Relaxed point defects in Y2CuGe3 (Fmmm)

Each is one defect in a periodic cell, named by the atoms that it adds and removes. Nearby atoms may have rearranged, and its site needn't be the most stable one. Unless it was free, the lattice is the bulk crystal's, which may come from another functional.

Ga in place of one Y atom (Cu10GaGe30Y19), relaxed in r2SCAN:
60
Lattice="-8.1526 4.1081 7.1097 -4.0763 -8.2162 -7.1097 8.1526 -24.6486 -14.2194" pbc="T T T"
Cu -0.021 -28.746 -16.581
Ge 0.082 -26.776 -15.413
Ge 4.131 -26.611 -15.428
Y -1.967 -24.651 -14.232
Y 6.173 -24.678 -14.212
Y 2.006 -24.63 -14.247
Ge -4.084 -26.644 -13.009
Ge 4.069 -22.688 -13.001
Ge -0.03 -22.499 -13.014
Cu 0.021 -20.532 -11.851
Cu -3.956 -24.696 -11.803
Ge 0.167 -24.624 -11.828
Ge 4.116 -20.544 -11.776
Y -2.031 -22.595 -10.666
Y 2.055 -22.586 -10.651
Y -2.047 -18.48 -10.662
Y 2.043 -18.498 -10.663
Y -2.044 -14.399 -10.648
Ge -0.012 -20.558 -9.545
Cu -4.097 -20.536 -9.484
Ge -4.187 -16.438 -9.533
Cu -0.006 -16.437 -9.475
Ge 4.047 -16.436 -9.548
Ge -3.994 -18.566 -8.323
Ge 0.007 -18.416 -8.326
Ge 0.015 -14.472 -8.31
Ge -4.057 -14.321 -8.308
Ge 4.138 -14.287 -8.336
Y -2.071 -16.454 -7.092
Y -6.037 -16.433 -7.086
Y -1.981 -12.33 -7.112
Y 1.981 -12.321 -7.118
Ge -8.218 -14.458 -5.911
Ge -0.016 -14.498 -5.871
Ge -4.081 -14.3 -5.885
Ge -4.162 -10.353 -5.915
Ge -0.058 -10.184 -5.891
Ge -8.135 -12.336 -4.668
Cu -4.048 -12.316 -4.747
Ge 0.033 -12.337 -4.683
Ge -3.945 -8.225 -4.687
Cu 0.082 -8.211 -4.726
Y -2.027 -14.364 -3.562
Y -6.114 -10.264 -3.559
Y -2.035 -10.31 -3.56
Y -6.101 -6.189 -3.56
Ga -2.034 -5.684 -3.552
Ge -8.175 -8.225 -2.427
Cu -4.166 -8.214 -2.386
Cu -0.113 -4.161 -2.412
Ge -4.236 -4.086 -2.384
Ge -3.909 -6.245 -1.244
Ge -8.091 -6.079 -1.217
Ge 0.037 -2.184 -1.239
Y -10.251 -4.122 -0.03
Y -6.085 -4.101 0.043
Y -2.109 -4.124 0.006
Ge -4.139 -1.974 1.223
Ge -8.333 -2.127 1.25
Cu -4.041 -0.007 2.381

Ga in place of one Cu atom (Cu9GaGe30Y20), relaxed in r2SCAN:
60
Lattice="-8.1526 4.1081 7.1097 -4.0763 -8.2162 -7.1097 8.1526 -24.6486 -14.2194" pbc="T T T"
Y 2.051 -26.716 -17.775
Cu 0.064 -28.77 -16.592
Ge -0.056 -26.806 -15.434
Ge 4.025 -26.589 -15.438
Y -1.99 -24.665 -14.221
Y 1.975 -24.644 -14.207
Y 6.158 -24.643 -14.247
Ge -4.027 -26.584 -13.009
Ge 4.132 -22.68 -13.002
Ge 0.082 -22.493 -12.977
Ge -0.039 -24.65 -11.787
Cu -4.12 -24.624 -11.848
Cu -0.05 -20.536 -11.817
Ge 4.042 -20.543 -11.785
Y -2.027 -22.573 -10.669
Y 2.046 -22.612 -10.659
Y -2.022 -18.502 -10.673
Y 2.053 -18.477 -10.654
Ge 4.155 -16.456 -9.556
Cu -4.024 -20.516 -9.489
Ge 0.06 -20.543 -9.521
Ge -3.919 -16.429 -9.545
Cu 0.079 -16.423 -9.489
Ge -4.157 -18.555 -8.327
Ge -0.055 -18.389 -8.329
Ge -0.083 -14.463 -8.329
Ge 3.921 -14.369 -8.28
Ge -4.169 -14.305 -8.329
Y -6.058 -16.435 -7.106
Y -2.089 -16.431 -7.094
Y -1.982 -12.33 -7.123
Y 1.995 -12.32 -7.096
Ge -8.059 -14.47 -5.866
Ge 0.067 -14.452 -5.904
Ge -4.001 -14.3 -5.9
Ge -4.019 -10.39 -5.907
Ge 0.076 -10.176 -5.894
Ge -4.184 -8.218 -4.75
Ge -8.195 -12.315 -4.678
Cu -4.126 -12.345 -4.741
Ge -0.043 -12.316 -4.681
Cu -0.084 -8.214 -4.725
Y -6.105 -10.279 -3.552
Y -2.032 -10.257 -3.567
Y -2.036 -6.169 -3.562
Y -6.1 -6.148 -3.55
Ge -8.088 -8.212 -2.425
Ga -3.818 -8.212 -2.35
Ge -3.999 -4.079 -2.443
Cu 0.062 -4.124 -2.377
Ge -4.239 -6.168 -1.167
Ge -8.238 -6.076 -1.208
Ge -0.063 -2.158 -1.223
Y -10.259 -4.111 0.021
Y -6.07 -4.08 0.005
Y -2.102 -4.102 0.01
Ge -8.112 -2.142 1.215
Ge -4.036 -1.958 1.211
Cu -4.099 0.005 2.38
Y -6.106 -2.025 3.545

Ga in place of one Ge atom (Cu10GaGe29Y20), relaxed in r2SCAN:
60
Lattice="-8.1526 4.1081 7.1097 -4.0763 -8.2162 -7.1097 8.1526 -24.6486 -14.2194" pbc="T T T"
Cu -0.028 -28.758 -16.595
Ge 0.014 -26.792 -15.435
Ge 4.086 -26.616 -15.441
Y -1.974 -24.647 -14.217
Y 1.984 -24.647 -14.219
Y 6.178 -24.646 -14.22
Ge -4.072 -26.607 -12.995
Ge 4.082 -22.68 -13.001
Ge 0.011 -22.489 -13.002
Cu -4.078 -24.64 -11.828
Ge 0 -24.639 -11.795
Cu 0 -20.517 -11.843
Ge 4.088 -20.534 -11.787
Y -6.105 -22.592 -10.661
Y -2.034 -22.589 -10.663
Y 2.046 -22.59 -10.662
Y -2.03 -18.488 -10.663
Y 2.039 -18.483 -10.663
Cu -4.075 -20.538 -9.483
Ge 0.004 -20.54 -9.537
Ge -4.053 -16.431 -9.537
Cu 0.008 -16.429 -9.48
Ge 4.075 -16.43 -9.53
Ge -4.074 -18.571 -8.325
Ge 0.005 -18.396 -8.32
Ge -0.002 -14.462 -8.324
Ge -4.11 -14.289 -8.323
Ge 4.08 -14.281 -8.327
Y -6.045 -16.437 -7.106
Y -2.091 -16.428 -7.105
Y -1.977 -12.323 -7.11
Y 1.979 -12.332 -7.107
Ge 0.013 -14.462 -5.892
Ge -8.146 -14.45 -5.925
Ge -4.067 -14.285 -5.889
Ge -4.081 -10.359 -5.898
Ge -0.003 -10.181 -5.892
Ge -8.151 -12.33 -4.674
Cu -4.064 -12.319 -4.725
Ge 0.002 -12.322 -4.677
Ge -4.071 -8.22 -4.682
Cu -0.001 -8.216 -4.73
Y -6.112 -10.266 -3.553
Y -2.036 -10.266 -3.552
Y -6.11 -6.169 -3.562
Y -2.035 -6.167 -3.561
Y 2.036 -6.161 -3.553
Ge -8.166 -8.216 -2.432
Cu -4.069 -8.211 -2.379
Ge -4.073 -4.124 -2.406
Cu 0.022 -4.109 -2.382
Ga -4.076 -6.246 -1.219
Ge -8.106 -6.076 -1.215
Ge 0.01 -2.145 -1.22
Y -10.245 -4.108 -0.001
Y -6.058 -4.098 0.01
Y -2.087 -4.096 0.009
Ge -8.15 -2.14 1.218
Ge -4.076 -1.97 1.215
Cu -4.07 -0.003 2.373
